Relaxed structures: Cmcm LaRh(111) on I41/amd YVO4(110)

3 cells of LaRh(111) on 3 of YVO4(110), with [1-10] along [1-1-1]; the film is strained by −2.2% and −4.5% in the plane and +4.9% along its normal. The learned potential PET-MAD placed the film on the substrate, for up to three pairs of terminations. DFT then relaxed up to 6 Å on each side of the interface, with the rest of the substrate held and the rest of the film rigid, and the same atoms of each slab alone.

The interface (30 La, 96 O, 30 Rh, 24 V and 24 Y atoms), relaxed in r2SCAN+rVV10:
204
Lattice="5.9249 0 0 -1.8532 15.9824 0 0 0 48" pbc="T T F"
O 4.615 1.211 7.298
O 4.651 4.115 7.289
O 2.023 6.539 7.298
O 2.059 9.442 7.289
O -0.57 11.866 7.298
O -0.534 14.77 7.289
V 4.628 2.665 8.16
V 2.035 7.992 8.16
V -0.558 13.32 8.16
Y 2.96 0.001 8.389
Y 0.367 5.328 8.389
Y 3.699 10.655 8.389
O 3.195 2.297 9.111
O 0.129 3.033 9.121
O 0.602 7.624 9.111
O 3.461 8.361 9.121
O 3.934 12.952 9.111
O 0.868 13.688 9.121
O 1.379 0.421 9.881
O 1.947 4.912 9.887
O 4.711 5.749 9.881
O -0.646 10.239 9.887
O 2.119 11.076 9.881
O 2.687 15.567 9.887
Y 1.666 2.664 10.745
Y -0.927 7.992 10.745
Y 2.405 13.319 10.745
V 0 0.001 10.798
V 3.332 5.328 10.798
V 0.739 10.656 10.798
O 5.728 1.411 11.719
O 3.533 3.914 11.713
O 3.136 6.738 11.719
O 0.941 9.241 11.713
O 0.543 12.066 11.719
O -1.652 14.569 11.713
O 2.764 1.415 12.366
O 0.569 3.912 12.368
O 0.172 6.742 12.366
O 3.901 9.239 12.368
O 3.504 12.07 12.366
O 1.309 14.567 12.368
V 2.962 0 13.298
Y 4.628 2.664 13.298
V 0.37 5.327 13.298
Y 2.036 7.991 13.298
V 3.702 10.655 13.298
Y -0.557 13.319 13.298
O 4.33 0.435 14.227
O 4.927 4.892 14.227
O 1.737 5.763 14.227
O 2.334 10.22 14.227
O -0.855 11.09 14.227
O -0.259 15.547 14.227
O 0.298 2.228 14.881
O 3.034 3.099 14.881
O 3.631 7.556 14.881
O 0.441 8.427 14.881
O 1.038 12.883 14.881
O 3.773 13.754 14.881
Y 0 0 15.81
V 1.666 2.664 15.81
Y 3.332 5.327 15.81
V -0.927 7.991 15.81
Y 0.739 10.655 15.81
V 2.406 13.319 15.81
O 1.873 1.244 16.739
O 1.459 4.084 16.739
O -0.72 6.571 16.739
O 4.791 9.412 16.739
O 2.613 11.898 16.739
O 2.198 14.739 16.739
O 4.836 1.244 17.393
O 4.421 4.084 17.393
O 2.243 6.571 17.393
O 1.829 9.412 17.393
O -0.35 11.898 17.393
O -0.764 14.739 17.393
Y 2.962 0 18.322
V 4.628 2.664 18.322
Y 0.37 5.327 18.322
V 2.036 7.991 18.322
Y 3.702 10.655 18.322
V -0.557 13.319 18.322
O 3.261 2.228 19.25
O 0.071 3.099 19.25
O 0.668 7.556 19.25
O 3.404 8.427 19.25
O 4 12.883 19.25
O 0.811 13.754 19.25
O 1.368 0.435 19.904
O 1.964 4.892 19.904
O 4.7 5.763 19.904
O -0.628 10.22 19.904
O 2.107 11.09 19.904
O 2.704 15.547 19.904
V 0 0 20.833
Y 1.666 2.664 20.833
V 3.332 5.327 20.833
Y -0.927 7.991 20.833
V 0.739 10.655 20.833
Y 2.406 13.319 20.833
O 5.725 1.413 21.778
O 3.543 3.919 21.779
O 3.132 6.749 21.756
O 0.939 9.237 21.765
O 0.537 12.072 21.771
O -1.644 14.574 21.779
O 2.772 1.427 22.445
O 0.154 6.739 22.429
O 3.897 9.262 22.402
O 3.479 12.118 22.438
O 1.32 14.559 22.442
O 0.587 3.893 22.461
Y 2.059 8 23.289
V 3.704 10.686 23.324
V 2.968 0 23.354
Y 4.634 2.666 23.352
V 0.369 5.327 23.359
Y -0.539 13.335 23.352
O -0.827 11.148 24.225
O 4.324 0.418 24.322
O 4.954 4.883 24.331
O 1.712 5.785 24.312
O 2.371 10.269 24.3
O -0.269 15.548 24.286
O 3.646 7.49 24.843
O 0.543 8.485 24.878
O 0.226 2.19 25.035
O 3.053 3.157 24.951
O 1.037 12.97 25.058
O 3.919 13.693 25.129
V -0.874 7.98 25.712
Y 0.675 10.675 25.721
Y 0.027 0.005 25.752
Y 3.324 5.394 25.785
V 1.67 2.685 25.867
V 2.473 13.248 25.994
O 4.805 9.406 26.649
O 2 1.295 26.82
O -0.68 6.66 26.801
O 1.603 4.103 26.895
O 2.354 11.787 26.929
O 2.35 14.691 26.971
La 0.125 13.635 28.357
Rh -0.768 11.285 28.538
Rh 1.516 0.154 28.61
La 3.128 2.953 28.809
La 0.311 5.163 28.76
Rh 3.271 5.792 28.774
La 4.842 8.362 28.877
La 1.951 10.625 29.265
La 2.911 15.664 29.325
Rh -0.106 2.301 29.53
Rh 1.531 7.82 29.51
Rh 3.16 12.963 29.717
Rh -0.924 14.436 31.196
Rh 1.893 3.561 31.272
La 3.261 6.152 31.529
Rh 3.424 8.955 31.468
La 1.87 0.87 31.634
La -1.147 11.509 31.604
La 4.875 3.002 32.162
Rh 0.224 5.553 32.205
La 1.753 13.653 32.193
Rh 4.79 0.207 32.324
La 0.36 8.27 32.251
Rh 1.573 10.862 32.373
Rh 0.7 1.227 34.299
Rh 2.057 6.555 34.299
Rh 3.415 11.882 34.299
La 1.892 3.827 34.455
La 3.249 9.155 34.455
La -1.318 14.482 34.455
La 3.568 0.54 35.099
La 4.925 5.867 35.099
La 0.358 11.195 35.099
Rh 4.764 3.136 35.245
Rh 0.197 8.463 35.245
Rh 1.554 13.791 35.245
Rh 0.716 4.293 37.139
Rh 2.073 9.62 37.139
Rh 3.431 14.948 37.139
La 0.564 1.485 37.317
La 1.921 6.812 37.317
La 3.279 12.14 37.317
La 3.584 3.554 37.805
La -0.984 8.881 37.805
La 0.374 14.209 37.805
Rh 3.312 0.849 38.2
Rh 4.669 6.177 38.2
Rh 0.102 11.504 38.2
Rh 5.35 2.281 39.976
Rh 0.782 7.609 39.976
Rh 2.14 12.936 39.976
La 0.579 4.853 40.071
La 1.936 10.18 40.071
La 3.293 15.508 40.071
Rh 3.517 4.522 40.475
Rh -1.05 9.849 40.475
Rh 0.307 15.177 40.475
La 2.227 1.679 40.87
La 3.584 7.006 40.87
La -0.983 12.334 40.87

The strained slab of Cmcm LaRh(111) alone (30 La and 30 Rh atoms), relaxed in r2SCAN+rVV10:
60
Lattice="5.9249 0 0 -1.8532 15.9824 0 0 0 25.6" pbc="T T F"
La 3.373 3.298 6.541
La 4.731 8.625 6.541
La 0.162 13.953 6.541
Rh 2.012 0.431 6.944
Rh 3.369 5.758 6.944
Rh -1.198 11.086 6.945
La 4.964 0.07 7.364
La 0.397 5.397 7.364
La 1.754 10.725 7.364
Rh 0.352 2.676 7.454
Rh 1.709 8.003 7.454
Rh 3.067 13.331 7.454
Rh 2.283 4.033 9.258
Rh 3.64 9.36 9.257
Rh -0.928 14.688 9.258
La 2.006 1.297 9.685
La 3.364 6.625 9.685
La -1.204 11.952 9.686
La 4.997 3.371 10.148
La 0.43 8.699 10.147
La 1.787 14.026 10.148
Rh 4.877 0.551 10.36
Rh 0.309 5.879 10.36
Rh 1.666 11.206 10.36
Rh 0.761 1.662 12.326
Rh 2.118 6.989 12.326
Rh 3.475 12.317 12.326
La 1.952 4.262 12.482
La 3.31 9.589 12.482
La -1.258 14.916 12.482
La 3.629 0.974 13.126
La 4.986 6.302 13.126
La 0.418 11.629 13.126
Rh 4.825 3.57 13.272
Rh 0.257 8.898 13.272
Rh 1.614 14.225 13.272
Rh 0.777 4.727 15.166
Rh 2.134 10.055 15.166
Rh 3.491 15.382 15.166
La 0.624 1.919 15.344
La 1.982 7.247 15.344
La 3.339 12.574 15.344
La 3.644 3.988 15.833
La -0.923 9.316 15.833
La 0.434 14.643 15.833
Rh 3.373 1.284 16.227
Rh 4.73 6.611 16.227
Rh 0.162 11.939 16.227
Rh 5.411 2.716 18.003
Rh 0.843 8.043 18.003
Rh 2.2 13.371 18.003
La 0.639 5.287 18.098
La 1.996 10.615 18.098
La 3.354 15.942 18.098
Rh 3.578 4.956 18.503
Rh -0.99 10.284 18.503
Rh 0.367 15.611 18.503
La 2.287 2.113 18.897
La 3.645 7.441 18.897
La -0.923 12.768 18.897
